Relaxed structures: P63/mmc MoSe2(0001) on Fm-3m K2O(111)

7 cells of MoSe2(0001) on 4 of K2O(111), with [1-540] along [10-1]; the film is strained by +2.2% and +2.2% in the plane and −0.9% along its normal. The learned potential PET-MAD placed the film on the substrate, for up to three pairs of terminations. DFT then relaxed up to 6 Å on each side of the interface, with the rest of the substrate held and the rest of the film rigid, and the same atoms of each slab alone.

The interface (40 K, 28 Mo, 20 O and 56 Se atoms), relaxed in r2SCAN+rVV10:
144
Lattice="8.9541 0 0 -4.477 7.7545 0 0 0 56" pbc="T T F"
K 2.24 1.284 6.742
K 6.717 1.284 6.742
K 0.002 5.161 6.742
K 4.479 5.161 6.742
O 0 2.579 7.789
O 4.478 2.579 7.789
O -2.238 6.456 7.789
O 2.239 6.456 7.789
K -2.235 3.873 8.696
K 2.242 3.873 8.696
K -4.474 7.75 8.696
K 0.003 7.75 8.696
K -0.002 2.581 10.521
K 4.475 2.581 10.521
K -2.241 6.459 10.521
K 2.236 6.459 10.521
O -2.236 3.875 11.435
O 2.241 3.875 11.435
O -4.474 7.752 11.435
O 0.003 7.752 11.435
K 2.239 1.292 12.331
K 6.716 1.292 12.331
K 0 5.17 12.331
K 4.477 5.17 12.331
K 0 0 14.159
K 4.477 0 14.159
K -2.239 3.877 14.159
K 2.239 3.877 14.159
O 2.239 1.292 15.073
O 6.716 1.292 15.073
O 0 5.17 15.073
O 4.477 5.17 15.073
K 0 2.585 15.986
K 4.477 2.585 15.986
K -2.239 6.462 15.986
K 2.239 6.462 15.986
K 2.239 1.292 17.814
K 6.716 1.292 17.814
K 0 5.17 17.814
K 4.477 5.17 17.814
O 0.001 2.585 18.689
O 4.477 2.588 18.69
O -2.235 6.466 18.69
O 2.24 6.465 18.689
K 0.014 0.006 19.635
K 4.473 0.015 19.631
K -2.24 3.882 19.634
K 2.241 3.869 19.635
K -0.006 2.585 21.504
K 4.484 2.601 21.519
K -2.216 6.474 21.51
K 2.239 6.474 21.456
O -0.002 0.015 22.286
O 4.49 0.002 22.286
O -2.231 3.89 22.28
O 2.252 3.892 22.285
K 6.681 1.247 23.439
K 0.074 5.155 23.416
K 4.46 5.252 23.401
K 2.246 1.311 23.48
Se 4.222 1.078 26.5
Se 7.431 2.2 26.521
Se 1.662 3.291 26.499
Se 4.869 4.384 26.528
Se -0.913 5.512 26.526
Se 2.303 6.613 26.487
Se -3.455 7.72 26.503
Mo 6.143 0.705 28.125
Mo 0.391 1.813 28.136
Mo 3.577 2.917 28.136
Mo -2.173 4.029 28.15
Mo 1.024 5.138 28.126
Mo 4.219 6.245 28.128
Mo -1.536 7.36 28.136
Se 4.227 1.076 29.761
Se 7.422 2.176 29.766
Se 1.66 3.295 29.762
Se 4.854 4.4 29.767
Se -0.89 5.513 29.767
Se 2.301 6.615 29.752
Se -3.455 7.719 29.762
Se 6.143 0.708 32.967
Se 0.387 1.815 32.967
Se 3.584 2.923 32.967
Se -2.172 4.031 32.967
Se 1.026 5.139 32.967
Se 4.224 6.247 32.967
Se -1.532 7.354 32.967
Mo 4.224 1.077 34.604
Mo 7.421 2.185 34.604
Mo 1.665 3.293 34.604
Mo 4.863 4.4 34.604
Mo -0.893 5.508 34.604
Mo 2.305 6.616 34.604
Mo -3.451 7.724 34.604
Se 6.143 0.708 36.24
Se 0.386 1.815 36.24
Se 3.584 2.923 36.24
Se -2.172 4.031 36.24
Se 1.026 5.139 36.24
Se 4.224 6.247 36.24
Se -1.532 7.354 36.24
Se 4.236 1.079 39.471
Se 7.434 2.187 39.471
Se 1.678 3.295 39.471
Se 4.875 4.402 39.471
Se -0.881 5.51 39.471
Se 2.317 6.618 39.471
Se -3.439 7.726 39.471
Mo 6.155 0.71 41.107
Mo 0.399 1.818 41.107
Mo 3.597 2.925 41.107
Mo -2.159 4.033 41.107
Mo 1.038 5.141 41.107
Mo 4.236 6.249 41.107
Mo -1.52 7.356 41.107
Se 4.236 1.078 42.744
Se 7.434 2.186 42.744
Se 1.678 3.293 42.744
Se 4.876 4.401 42.744
Se -0.88 5.509 42.744
Se 2.318 6.617 42.744
Se -3.438 7.724 42.744
Se 6.155 0.708 45.99
Se 0.399 1.816 45.99
Se 3.597 2.924 45.99
Se -2.159 4.032 45.99
Se 1.039 5.139 45.99
Se 4.237 6.247 45.99
Se -1.52 7.355 45.99
Mo 4.237 1.079 47.615
Mo 7.435 2.187 47.615
Mo 1.679 3.294 47.615
Mo 4.877 4.402 47.615
Mo -0.879 5.51 47.615
Mo 2.318 6.618 47.615
Mo -3.438 7.725 47.615
Se 6.157 0.71 49.246
Se 0.401 1.817 49.246
Se 3.599 2.925 49.246
Se -2.157 4.033 49.246
Se 1.041 5.141 49.246
Se 4.239 6.248 49.246
Se -1.517 7.356 49.246

The strained slab of P63/mmc MoSe2(0001) alone (28 Mo and 56 Se atoms), relaxed in r2SCAN+rVV10:
84
Lattice="8.9541 0 0 -4.477 7.7545 0 0 0 35.84" pbc="T T F"
Se 4.235 1.099 6.537
Se 7.433 2.207 6.537
Se 1.677 3.315 6.537
Se 4.875 4.423 6.537
Se -0.881 5.531 6.537
Se 2.317 6.638 6.537
Se -3.44 7.746 6.537
Mo 6.153 0.73 8.167
Mo 0.397 1.838 8.167
Mo 3.595 2.946 8.167
Mo -2.161 4.054 8.167
Mo 1.037 5.162 8.167
Mo 4.234 6.269 8.167
Mo -1.522 7.377 8.167
Se 4.236 1.099 9.8
Se 7.433 2.207 9.8
Se 1.677 3.315 9.8
Se 4.875 4.423 9.8
Se -0.881 5.53 9.8
Se 2.317 6.638 9.8
Se -3.439 7.746 9.8
Se 6.161 0.725 13.029
Se 0.405 1.833 13.029
Se 3.603 2.941 13.029
Se -2.154 4.048 13.029
Se 1.044 5.156 13.029
Se 4.242 6.264 13.029
Se -1.514 7.372 13.029
Mo 4.242 1.094 14.665
Mo 7.44 2.202 14.665
Mo 1.683 3.31 14.665
Mo 4.881 4.418 14.665
Mo -0.875 5.525 14.665
Mo 2.323 6.633 14.665
Mo -3.433 7.741 14.665
Se 6.161 0.725 16.302
Se 0.405 1.833 16.302
Se 3.603 2.941 16.302
Se -2.154 4.048 16.302
Se 1.044 5.156 16.302
Se 4.242 6.264 16.302
Se -1.514 7.372 16.302
Se 4.254 1.096 19.533
Se 7.452 2.204 19.533
Se 1.696 3.312 19.533
Se 4.894 4.42 19.533
Se -0.863 5.527 19.533
Se 2.335 6.635 19.533
Se -3.421 7.743 19.533
Mo 6.173 0.727 21.169
Mo 0.417 1.835 21.169
Mo 3.615 2.943 21.169
Mo -2.141 4.05 21.169
Mo 1.057 5.158 21.169
Mo 4.255 6.266 21.169
Mo -1.502 7.374 21.169
Se 4.255 1.095 22.806
Se 7.453 2.203 22.806
Se 1.696 3.311 22.806
Se 4.894 4.418 22.806
Se -0.862 5.526 22.806
Se 2.336 6.634 22.806
Se -3.42 7.742 22.806
Se 6.174 0.726 26.052
Se 0.417 1.833 26.052
Se 3.615 2.941 26.052
Se -2.141 4.049 26.052
Se 1.057 5.157 26.052
Se 4.255 6.264 26.052
Se -1.501 7.372 26.052
Mo 4.255 1.096 27.677
Mo 7.453 2.204 27.677
Mo 1.697 3.312 27.677
Mo 4.895 4.419 27.677
Mo -0.861 5.527 27.677
Mo 2.337 6.635 27.677
Mo -3.42 7.743 27.677
Se 6.176 0.727 29.308
Se 0.419 1.835 29.308
Se 3.617 2.943 29.308
Se -2.139 4.05 29.308
Se 1.059 5.158 29.308
Se 4.257 6.266 29.308
Se -1.499 7.374 29.308
